Relaxed structures from a DFT study of an N vacancy near the interface of SiO2 on Si3N4

They can include metastable forms and reference structures, such as a clean host or a free molecule. Learned potentials proposed many of the starting structures, and made any amorphous part.

A periodic cell (H11N80O75Si97, charge -2, net moment 1 μB), relaxed in HSE06:
263
Lattice="11.3 0 0 0 11.3 0 0.0291 0.0511 25.4063" pbc="T T T"
O 6.326 10.144 0.123
Si 6.883 8.622 0.249
Si 3.239 9.731 0.301
O 10.497 10.597 0.344
O 9.032 5.921 0.352
N 1.817 6.486 0.353
N 10.739 7.877 0.433
Si 9.655 2.266 0.716
O 5.017 5.917 0.779
N 4.211 8.371 0.805
O 11.104 2.97 0.934
N 1.696 9.281 0.868
Si 1.168 2.041 1.068
Si 6.157 4.803 1.085
N 3.807 11.155 1.054
N 8.32 3.111 1.295
Si 3.501 3.849 1.33
Si 5.536 10.915 1.269
Si 10.028 6.629 1.421
N 6.3 1.043 1.602
O 2.579 2.556 1.656
N 5.114 3.521 1.704
N 6.647 7.964 1.824
N 9.29 0.892 1.851
Si 10.643 11.145 1.906
N 11.23 5.522 1.994
Si 1.548 6.15 1.982
Si 7.797 1.614 2.085
N 0.694 0.903 2.215
N 2.74 4.975 2.341
N 7.143 5.29 2.415
Si 5.055 8.414 2.382
Si 1.334 9.208 2.578
Si 5.541 2.165 2.703
Si 8.066 3.908 2.821
N 5.219 10.063 2.772
N 9.171 7.136 2.88
N 11.011 9.783 2.86
Si 3.773 11.04 2.856
Si 7.417 6.928 2.971
H 10.299 9.069 2.964
N 1.504 7.56 3.075
N 7.089 2.558 3.404
H 3.653 6.873 3.448
Si 11.005 4.635 3.457
N 2.404 10.216 3.482
N 4.313 1.291 3.575
N 0.906 3.44 3.723
N 9.534 3.834 3.722
N 4.441 7.46 3.668
Si 0.744 1.712 3.84
Si 2.406 4.252 3.866
H 9.761 1.836 4.192
N 10.537 1.27 4.495
Si 9.664 6.739 4.533
N 11.18 6.019 4.617
N 6.851 7.356 4.573
N 2.437 5.678 4.736
Si 1.363 6.929 4.736
N 2.001 1.152 4.88
N 3.442 3.524 5.008
N 8.478 5.563 5.05
Si 3.565 1.86 5.086
Si 1.96 10.731 5.109
H 7.454 2.508 5.222
Si 5.276 7.159 5.159
H 5.63 10.831 5.363
Si 9.086 4.057 5.456
N 0.438 10.393 5.742
Si 10.42 0.291 5.84
N 9.263 7.774 5.831
N 8.121 2.764 5.952
Si 3.331 4.999 5.981
N 4.882 5.652 6.026
Si 7.788 6.8 5.967
N 1.852 7.715 6.215
N 3.179 10.158 6.161
N 9.037 10.685 6.25
H 10.912 5.022 6.392
N 5.049 8.294 6.442
Si 4.682 11.004 6.474
N 4.323 1.424 6.569
N 10.238 4.315 6.65
Si 3.358 8.546 6.766
Si 9.286 9.068 6.881
N 10.841 0.802 7.392
N 2.28 5.176 7.362
N 7.07 6.449 7.393
Si 7.532 2.536 7.545
Si 5.859 5.282 7.453
Si 0.421 10.574 7.478
N 6.082 3.513 7.656
N 7.712 9.243 7.696
Si 8.131 10.953 7.72
N 6.973 0.916 7.825
Si 1.843 6.799 7.753
Si 6.059 8.762 7.851
N 10.729 9.228 7.945
N 5.194 10.327 7.949
Si 4.708 2.45 7.998
Si 10.334 3.751 8.233
N 1.691 0.093 8.336
N 0.656 3.099 8.255
N 3.196 7.702 8.298
Si 0.617 1.435 8.538
N 8.99 2.714 8.501
Si 2.011 4.035 8.607
N 3.32 3.052 8.794
N 4.897 5.526 8.842
N 0.564 6.888 8.926
Si 5.811 0.215 9.003
N 8.931 11.176 9.229
Si 0.119 8.505 9.316
Si 4.349 7.016 9.422
N 4.984 1.567 9.472
N 5.605 8.18 9.493
Si 9.416 1.491 9.636
N 10.268 4.789 9.594
H 5.191 4.913 9.59
Si 2.684 10.65 9.585
N 1.532 9.369 9.867
N 11.082 1.338 10.06
N 1.749 4.807 10.138
H 9.386 4.797 10.08
Si 0.274 5.683 10.199
Si 3.498 2.126 10.334
N 6.468 10.638 10.306
Si 8.032 11.177 10.677
N 10.747 8.598 10.907
Si 5.82 9.155 10.87
N 8.36 1.589 10.98
N 3.857 6.513 11.019
H 8.708 6.856 11.161
Si 2.974 4.999 11.309
Si 1.018 9.194 11.47
Si 0.535 1.115 11.586
N 3.761 3.484 11.627
N 11.158 6.184 11.844
Si 9.902 7.421 11.805
O 6.986 8.742 11.973
N 4.436 9.153 11.973
N 0.865 10.708 12.23
Si 3.7 7.633 12.307
N 8.608 10.789 12.278
N 1.968 8.015 12.415
Si 8.899 1.207 12.535
N 10.53 1.645 12.723
O 2.254 5.409 12.74
Si 1.143 6.577 12.917
O 5.595 4.709 12.997
Si 7.352 9.953 13.021
N 5.994 11.058 13.082
Si 4.456 3.532 13.218
Si 4.525 10.226 13.339
N 9.564 8.099 13.35
H 10.122 8.932 13.497
O 3.175 11.096 13.553
O 7.869 1.69 13.712
O 5.252 2.216 13.67
N 4.592 7.034 13.782
Si 1.594 10.763 13.76
Si 6.37 1.143 14.003
Si 5.943 5.953 13.952
O 7.39 6.744 13.957
Si 11.292 1.914 14.178
O 1.046 3.13 14.25
O 0.809 6.839 14.507
Si 8.354 7.942 14.538
O 0.831 0.59 14.615
O 3.496 3.756 14.585
O 1.368 9.444 14.666
N 7.515 9.444 14.673
N 4.784 9.543 14.937
O 10.184 2.199 15.303
Si 4.449 7.915 15.252
Si 2.165 3.307 15.407
O 6.129 5.169 15.379
Si 1.453 8.03 15.418
O 6.303 0.523 15.521
Si 6.226 10.181 15.644
O 2.97 7.668 15.829
O 9.051 7.765 15.994
O 2.359 1.887 16.244
O 5.534 7.405 16.382
O 1.472 4.364 16.494
Si 6.257 5.991 16.75
Si 10.211 1.984 16.879
O 10.411 5.76 16.87
O 0.76 8.232 16.868
O 8.726 1.516 17.236
O 0.055 0.949 17.325
Si 9.233 6.792 17.259
O 6.141 9.956 17.272
Si 1.663 0.89 17.363
Si 0.158 4.661 17.43
O 7.746 6.131 17.389
O 1.942 10.566 17.477
O 10.557 3.347 17.647
O 5.42 5.136 17.798
Si 1.192 9.236 18.073
O 4.674 2.776 18.39
Si 7.938 1.782 18.598
O 7.252 3.249 18.617
Si 5.817 10.756 18.639
O 2.254 1.552 18.728
O 9.62 7.513 18.68
O 11.082 9.686 18.744
O 4.36 0.142 18.789
O 6.8 0.7 18.775
Si 5.776 3.905 18.756
O 0.564 5.135 18.911
Si 3.81 1.627 19.136
O 2.075 8.383 19.173
Si 9.961 8.846 19.552
O 9.014 1.509 19.763
O 8.555 9.599 19.789
O 6.025 9.83 19.962
O 5.723 4.602 20.207
O 3.83 6.566 20.213
Si 0.724 4.979 20.502
Si 2.494 7.472 20.466
O 3.899 2.108 20.676
O 1.825 3.814 20.716
O 1.312 6.441 20.937
Si 7.365 9.84 20.875
Si 4.827 5.614 21.09
O 10.586 8.747 21.062
Si 8.957 0.984 21.286
O 10.644 4.543 21.293
Si 3.115 3.248 21.507
O 7.659 11.313 21.54
O 10.234 0.06 21.626
O 2.869 8.463 21.702
O 3.967 4.55 21.964
O 5.791 6.531 21.978
O 7.277 8.694 22.012
O 8.962 2.398 22.08
Si 10.838 9.954 22.147
O 1.117 10.257 22.36
Si 10.047 3.55 22.473
O 2.655 2.467 22.816
Si 6.815 7.39 22.881
O 11.298 2.689 22.993
Si 2.19 9.202 22.961
O 8.096 6.471 23.264
O 10.146 9.469 23.514
Si 1.411 2.95 23.695
O 9.348 4.337 23.698
O 1.456 4.628 23.757
O 1.284 8.144 23.792
O 3.686 6.549 24.007
O 3.229 9.823 24.047
Si 8.349 5.369 24.444
N 6.124 7.781 24.392
Si 2.548 5.514 24.592
H 9.563 1.824 24.752
O 1.503 1.888 24.909
O 6.941 4.768 25.012
Si 4.717 7.166 25.139
Si 9.972 9.275 25.107
O 3.36 4.245 25.183
O 8.453 8.877 25.338
Si 1.092 8.001 25.391

A periodic cell (H11N80O75Si97, charge -2, net moment 1 μB), relaxed in HSE06:
263
Lattice="11.3 0 0 0 11.3 0 0.0291 0.0511 25.4063" pbc="T T T"
O 6.32 10.139 0.13
Si 6.876 8.617 0.249
Si 3.23 9.723 0.307
O 10.495 10.584 0.335
O 9.016 5.913 0.361
N 1.805 6.474 0.353
N 10.731 7.864 0.436
Si 9.65 2.257 0.707
O 5.009 5.917 0.788
N 4.206 8.365 0.815
O 11.1 2.957 0.937
N 1.688 9.266 0.871
Si 1.164 2.026 1.066
Si 6.143 4.797 1.089
N 3.798 11.144 1.066
N 8.319 3.105 1.293
Si 3.492 3.835 1.325
Si 5.527 10.912 1.273
Si 10.022 6.614 1.422
N 6.288 1.042 1.597
O 2.575 2.539 1.659
N 5.104 3.513 1.71
N 9.279 0.879 1.836
N 6.641 7.958 1.829
Si 10.633 11.132 1.897
N 11.218 5.508 2.002
Si 1.537 6.137 1.98
Si 7.788 1.606 2.074
N 0.686 0.886 2.211
N 2.724 4.96 2.329
N 7.128 5.283 2.426
Si 5.05 8.418 2.385
Si 1.324 9.193 2.577
Si 5.532 2.155 2.709
Si 8.056 3.897 2.815
N 5.223 10.062 2.782
N 9.165 7.109 2.895
N 11.001 9.769 2.851
Si 3.771 11.027 2.87
Si 7.41 6.921 2.966
H 10.289 9.059 2.972
N 1.494 7.543 3.082
N 7.084 2.549 3.398
Si 10.999 4.614 3.464
H 3.623 6.919 3.49
N 2.401 10.193 3.482
N 4.321 1.268 3.596
N 0.894 3.417 3.725
N 9.512 3.841 3.737
N 4.429 7.488 3.691
Si 0.727 1.686 3.842
Si 2.398 4.234 3.847
H 9.745 1.837 4.175
N 10.504 1.249 4.478
Si 9.673 6.706 4.538
N 11.182 5.99 4.632
N 6.842 7.378 4.575
N 2.437 5.657 4.725
Si 1.369 6.911 4.745
N 1.994 1.132 4.873
N 3.462 3.518 4.962
Si 3.554 1.856 5.092
N 8.446 5.548 5.091
Si 1.933 10.706 5.1
H 7.449 2.448 5.192
Si 5.261 7.203 5.176
Si 9.049 4.021 5.469
N 0.395 10.391 5.704
Si 10.364 0.276 5.833
N 9.287 7.76 5.836
N 8.101 2.697 5.938
Si 7.803 6.844 5.924
Si 3.337 4.969 5.96
N 4.89 5.658 6.011
H 5.618 10.735 5.96
N 1.889 7.672 6.223
N 3.121 10.113 6.18
N 8.989 10.651 6.271
H 10.842 5.027 6.418
N 5.097 8.28 6.548
N 4.239 1.502 6.616
N 10.173 4.315 6.674
Si 3.387 8.523 6.824
Si 4.445 11.078 6.773
Si 9.35 9.061 6.901
N 10.812 0.803 7.362
N 2.323 5.112 7.364
Si 5.818 5.237 7.429
N 7.014 6.54 7.386
Si 0.446 10.611 7.441
Si 7.49 2.45 7.528
N 6.085 3.514 7.595
Si 1.869 6.736 7.744
N 7.733 9.135 7.72
Si 8.043 10.871 7.739
N 6.848 0.812 7.813
Si 6.352 8.132 7.86
N 10.799 9.239 7.927
Si 4.689 2.502 8.065
N 0.613 3.12 8.24
N 1.699 0.175 8.261
Si 10.281 3.741 8.253
N 3.216 7.624 8.308
N 4.421 10.654 8.43
Si 0.571 1.455 8.517
N 8.94 2.674 8.484
Si 1.991 3.998 8.638
N 3.272 2.985 8.876
N 4.937 5.494 8.851
N 0.579 6.875 8.888
Si 5.697 0.292 9.119
N 8.889 11.141 9.202
Si 0.272 8.534 9.275
Si 4.335 6.969 9.448
N 5.653 8.097 9.472
Si 2.814 10.819 9.454
Si 9.407 1.448 9.615
N 5.169 1.793 9.593
N 10.227 4.814 9.592
H 5.249 4.884 9.596
N 1.727 9.406 9.79
N 11.056 1.332 10.028
N 1.739 4.819 10.141
H 9.439 4.68 10.206
Si 0.262 5.698 10.182
N 6.458 10.615 10.271
Si 3.588 2.104 10.437
Si 8.021 11.171 10.67
N 10.89 8.672 10.842
Si 5.856 9.123 10.838
N 8.351 1.572 10.954
N 3.869 6.484 11.028
H 8.787 7.029 11.021
Si 2.947 4.99 11.34
Si 1.151 9.29 11.405
Si 0.633 1.277 11.561
N 3.764 3.519 11.674
Si 9.972 7.54 11.725
N 11.164 6.248 11.805
O 7.018 8.736 11.941
N 4.465 9.145 11.913
N 0.899 10.75 12.197
Si 3.728 7.63 12.297
N 8.621 10.786 12.255
N 2.019 8.051 12.389
Si 8.918 1.213 12.513
N 10.522 1.692 12.697
O 2.225 5.442 12.75
Si 1.144 6.642 12.89
O 5.649 4.7 13.007
Si 7.37 9.953 13
N 6.013 11.058 13.046
Si 4.478 3.554 13.244
N 9.595 8.175 13.283
Si 4.542 10.231 13.294
H 10.135 9.02 13.443
O 3.211 11.111 13.518
O 7.869 1.693 13.679
O 5.249 2.215 13.677
Si 1.615 10.808 13.713
N 4.636 7.035 13.758
Si 5.998 5.963 13.934
O 7.447 6.75 13.91
Si 6.379 1.144 13.976
Si 11.309 1.951 14.137
O 1.037 3.191 14.277
O 0.791 6.912 14.474
Si 8.404 7.957 14.486
O 0.869 0.641 14.578
O 3.517 3.791 14.605
N 7.532 9.44 14.649
O 1.407 9.503 14.659
N 4.803 9.54 14.894
Si 4.462 7.918 15.225
O 10.195 2.196 15.28
Si 2.176 3.338 15.412
O 6.186 5.202 15.372
Si 1.465 8.082 15.389
O 6.32 0.515 15.493
Si 6.238 10.177 15.615
O 2.977 7.673 15.784
O 9.108 7.767 15.938
O 2.377 1.914 16.242
O 5.534 7.419 16.374
O 1.508 4.395 16.518
Si 6.284 6.021 16.742
Si 10.232 1.993 16.852
O 10.433 5.772 16.86
O 0.783 8.267 16.851
O 8.748 1.529 17.229
Si 9.265 6.82 17.227
O 6.144 9.96 17.247
Si 1.68 0.909 17.348
O 0.073 0.956 17.31
Si 0.175 4.673 17.426
O 7.77 6.186 17.38
O 1.969 10.586 17.478
O 10.58 3.354 17.625
O 5.46 5.149 17.789
Si 1.209 9.26 18.063
O 4.692 2.79 18.386
Si 7.959 1.786 18.589
O 7.272 3.253 18.627
O 9.65 7.546 18.647
Si 5.831 10.763 18.615
O 2.268 1.568 18.72
Si 5.798 3.916 18.749
O 11.103 9.715 18.744
O 4.379 0.157 18.78
O 6.824 0.698 18.755
O 0.551 5.144 18.919
Si 3.824 1.641 19.124
O 2.078 8.393 19.171
Si 9.981 8.866 19.538
O 9.026 1.506 19.763
O 8.568 9.604 19.791
O 6.036 9.83 19.939
O 5.728 4.613 20.202
O 3.829 6.573 20.211
Si 0.719 4.987 20.505
Si 2.491 7.48 20.46
O 3.903 2.118 20.668
O 1.815 3.817 20.721
O 1.313 6.447 20.941
Si 7.367 9.841 20.863
Si 4.823 5.617 21.083
O 10.6 8.754 21.051
Si 8.954 0.984 21.284
O 10.641 4.551 21.305
Si 3.112 3.25 21.499
O 7.655 11.313 21.534
O 10.228 0.061 21.644
O 2.865 8.467 21.704
O 3.963 4.553 21.958
O 5.781 6.533 21.983
O 7.268 8.696 22.006
O 8.955 2.4 22.079
Si 10.834 9.951 22.147
O 1.111 10.259 22.379
Si 10.04 3.551 22.473
O 2.652 2.466 22.81
Si 6.808 7.394 22.877
O 11.289 2.687 22.998
Si 2.184 9.199 22.964
O 8.085 6.472 23.272
O 10.137 9.447 23.509
Si 1.407 2.943 23.689
O 9.337 4.333 23.703
O 1.452 4.62 23.76
O 1.28 8.136 23.793
O 3.68 6.545 24.014
O 3.224 9.814 24.056
Si 8.337 5.366 24.445
N 6.117 7.779 24.394
Si 2.544 5.505 24.592
H 9.558 1.822 24.741
O 1.502 1.883 24.907
O 6.93 4.764 25.02
Si 4.712 7.163 25.143
Si 9.966 9.261 25.102
O 3.362 4.236 25.18
O 8.448 8.87 25.348
Si 1.084 7.989 25.389

A periodic cell (H11N80O75Si97, charge -3), relaxed in HSE06:
263
Lattice="11.3 0 0 0 11.3 0 0.0291 0.0511 25.4063" pbc="T T T"
O 6.33 10.159 0.111
O 9.031 5.916 0.339
Si 6.865 8.632 0.266
Si 3.225 9.737 0.292
O 10.462 10.632 0.301
N 1.8 6.504 0.37
N 10.716 7.888 0.418
Si 9.639 2.304 0.718
O 5.005 5.926 0.775
N 4.195 8.387 0.821
N 1.669 9.29 0.831
O 11.085 3.021 0.92
N 3.803 11.176 1.005
Si 1.138 2.08 1.078
Si 6.142 4.809 1.079
Si 5.526 10.944 1.239
N 8.299 3.143 1.287
Si 3.476 3.876 1.349
Si 10.004 6.644 1.42
N 6.281 1.078 1.57
O 2.554 2.579 1.661
N 5.092 3.539 1.698
N 9.265 0.92 1.839
N 6.619 7.979 1.842
Si 10.613 11.171 1.87
N 11.218 5.563 2.006
Si 1.54 6.19 2.014
Si 7.773 1.645 2.068
N 0.638 0.948 2.213
N 2.721 5.004 2.357
N 7.125 5.299 2.404
Si 5.037 8.451 2.412
Si 1.297 9.226 2.546
Si 5.522 2.185 2.693
N 5.217 10.111 2.745
Si 8.059 3.93 2.83
N 10.971 9.794 2.785
Si 3.764 11.074 2.814
N 9.129 7.143 2.866
Si 7.369 6.926 2.989
H 10.255 9.104 2.971
N 1.5 7.596 3.113
N 7.072 2.576 3.392
N 2.379 10.261 3.364
Si 10.998 4.665 3.465
H 3.45 7.24 3.54
N 4.294 1.312 3.552
N 0.897 3.475 3.728
N 9.543 3.826 3.703
N 4.4 7.528 3.705
Si 0.71 1.751 3.851
Si 2.393 4.298 3.888
H 9.698 1.737 4.301
Si 9.635 6.742 4.51
N 10.55 1.288 4.587
N 11.164 6.053 4.628
N 6.761 7.308 4.587
N 2.427 5.719 4.773
Si 1.349 6.978 4.828
N 1.972 1.159 4.852
N 3.423 3.534 5
N 8.466 5.536 5.004
Si 1.991 10.722 5.011
Si 3.543 1.863 5.076
H 7.43 2.537 5.205
Si 5.182 7.187 5.23
Si 9.099 4.047 5.448
H 5.836 10.868 5.408
N 0.441 10.2 5.518
Si 10.554 0.182 5.844
N 9.161 7.779 5.751
N 8.117 2.761 5.925
Si 7.738 6.745 5.933
N 3.294 10.224 5.936
Si 3.314 4.99 6.008
N 4.863 5.639 6.09
N 1.824 7.736 6.341
N 9.107 10.689 6.289
H 10.883 5.05 6.425
Si 4.754 11.01 6.399
N 4.37 1.434 6.523
N 4.977 8.298 6.537
N 10.239 4.308 6.66
Si 9.207 9.01 6.856
Si 3.299 8.724 7.072
N 2.218 5.092 7.34
Si 0.504 10.113 7.272
N 11.252 0.506 7.357
N 7.123 6.349 7.387
Si 7.57 2.493 7.521
Si 5.886 5.227 7.486
N 6.12 3.446 7.678
N 7.664 9.238 7.653
Si 8.153 10.922 7.715
N 7.006 0.895 7.845
Si 1.854 6.711 7.806
Si 6.014 8.774 7.865
N 10.605 9.012 7.88
N 5.208 10.346 7.929
Si 4.735 2.407 7.983
Si 10.393 3.664 8.217
N 0.685 2.993 8.255
N 9.084 2.574 8.407
N 3.237 7.432 8.396
Si 0.772 1.314 8.562
Si 2.013 3.986 8.609
Si 2.319 10.175 8.586
N 3.353 3.049 8.758
N 5.029 5.417 8.939
N 0.52 6.774 8.947
Si 5.855 0.176 8.983
N 2.298 0.597 8.966
N 8.975 11.109 9.209
Si 0.03 8.384 9.291
N 4.893 1.427 9.453
Si 4.402 6.881 9.484
N 5.608 8.143 9.5
Si 9.482 1.414 9.604
N 10.301 4.624 9.639
H 5.296 4.758 9.654
N 1.438 9.295 9.772
N 11.125 1.207 10.01
Si 3.241 1.759 9.955
H 9.369 4.811 9.976
N 1.773 4.739 10.16
Si 0.286 5.585 10.221
N 6.514 10.598 10.294
Si 8.086 11.134 10.659
N 10.735 8.556 10.913
Si 5.878 9.103 10.866
N 8.439 1.55 10.951
N 3.919 6.42 11.087
H 8.715 6.802 11.19
Si 3.002 4.895 11.367
Si 1.045 9.17 11.388
Si 0.684 1.043 11.46
N 3.746 3.426 11.723
Si 9.918 7.369 11.818
N 11.164 6.135 11.855
O 7.047 8.717 11.977
N 4.482 9.131 11.954
N 0.982 10.689 12.162
Si 3.731 7.597 12.298
N 8.696 10.753 12.253
N 1.99 7.997 12.36
Si 9.032 1.171 12.487
N 10.692 1.617 12.642
O 2.248 5.39 12.771
Si 1.164 6.567 12.896
O 5.674 4.683 13.024
Si 7.433 9.936 13.009
N 6.079 11.045 13.068
Si 4.51 3.501 13.215
Si 4.609 10.209 13.317
N 9.601 8.052 13.368
H 10.178 8.873 13.509
O 3.263 11.087 13.515
O 7.996 1.648 13.669
O 5.369 2.223 13.711
Si 1.688 10.732 13.703
N 4.627 7.028 13.799
Si 6.48 1.138 13.977
Si 5.971 5.932 13.969
O 7.418 6.73 13.996
Si 0.084 1.88 14.136
O 1.104 3.116 14.258
O 0.849 6.855 14.495
O 0.944 0.571 14.558
O 3.58 3.727 14.639
Si 8.391 7.923 14.551
O 1.448 9.437 14.632
N 7.581 9.438 14.668
N 4.85 9.542 14.925
O 10.236 2.097 15.242
Si 4.497 7.919 15.258
Si 2.23 3.303 15.41
O 6.146 5.168 15.413
Si 1.504 8.031 15.401
O 6.415 0.517 15.501
Si 6.294 10.183 15.625
O 3.016 7.688 15.848
O 9.078 7.773 16.019
O 2.384 1.882 16.264
O 5.573 7.418 16.406
O 1.525 4.372 16.487
Si 10.244 1.957 16.826
Si 6.287 5.999 16.769
O 0.784 8.248 16.841
O 10.453 5.768 16.86
O 8.752 1.531 17.207
O 0.079 0.931 17.32
Si 9.267 6.784 17.266
O 6.181 9.967 17.258
Si 1.689 0.885 17.371
Si 0.197 4.654 17.396
O 7.784 6.12 17.403
O 1.971 10.562 17.489
O 10.587 3.34 17.552
O 5.453 5.159 17.837
Si 1.211 9.229 18.061
O 4.693 2.791 18.416
Si 7.972 1.79 18.577
O 7.279 3.254 18.621
Si 5.849 10.767 18.619
O 2.271 1.545 18.743
O 9.657 7.491 18.695
O 11.101 9.674 18.739
O 4.393 0.157 18.78
O 6.835 0.708 18.761
Si 5.805 3.914 18.775
O 0.572 5.09 18.898
Si 3.829 1.632 19.147
O 2.089 8.364 19.157
Si 9.985 8.833 19.554
O 9.05 1.505 19.739
O 8.573 9.578 19.789
O 6.045 9.837 19.942
O 5.753 4.597 20.235
O 3.837 6.549 20.209
Si 0.728 4.962 20.49
Si 2.499 7.456 20.453
O 3.906 2.099 20.693
O 1.831 3.802 20.72
O 1.312 6.428 20.912
Si 7.378 9.837 20.866
Si 4.835 5.61 21.099
O 10.609 8.74 21.062
Si 8.977 0.982 21.264
O 10.643 4.539 21.276
Si 3.118 3.242 21.52
O 7.677 11.315 21.515
O 10.25 0.056 21.612
O 2.862 8.45 21.688
O 3.973 4.545 21.968
O 5.778 6.546 21.987
O 7.264 8.705 22.013
O 8.969 2.395 22.057
Si 10.842 9.949 22.149
O 1.121 10.25 22.366
Si 10.042 3.555 22.463
O 2.65 2.477 22.833
Si 6.801 7.406 22.895
O 11.296 2.706 22.989
Si 2.186 9.18 22.956
O 8.084 6.488 23.265
O 10.125 9.466 23.5
Si 1.403 2.971 23.707
O 9.322 4.345 23.67
O 1.446 4.649 23.754
O 1.267 8.121 23.77
O 3.668 6.565 24.017
O 3.23 9.797 24.033
Si 8.334 5.376 24.439
N 6.107 7.794 24.401
Si 2.528 5.534 24.61
H 9.55 1.86 24.753
O 1.479 1.911 24.919
O 6.922 4.78 24.998
Si 9.951 9.287 25.101
O 3.331 4.261 25.197
Si 4.698 7.183 25.155
O 8.436 8.874 25.341
Si 1.069 8.003 25.375
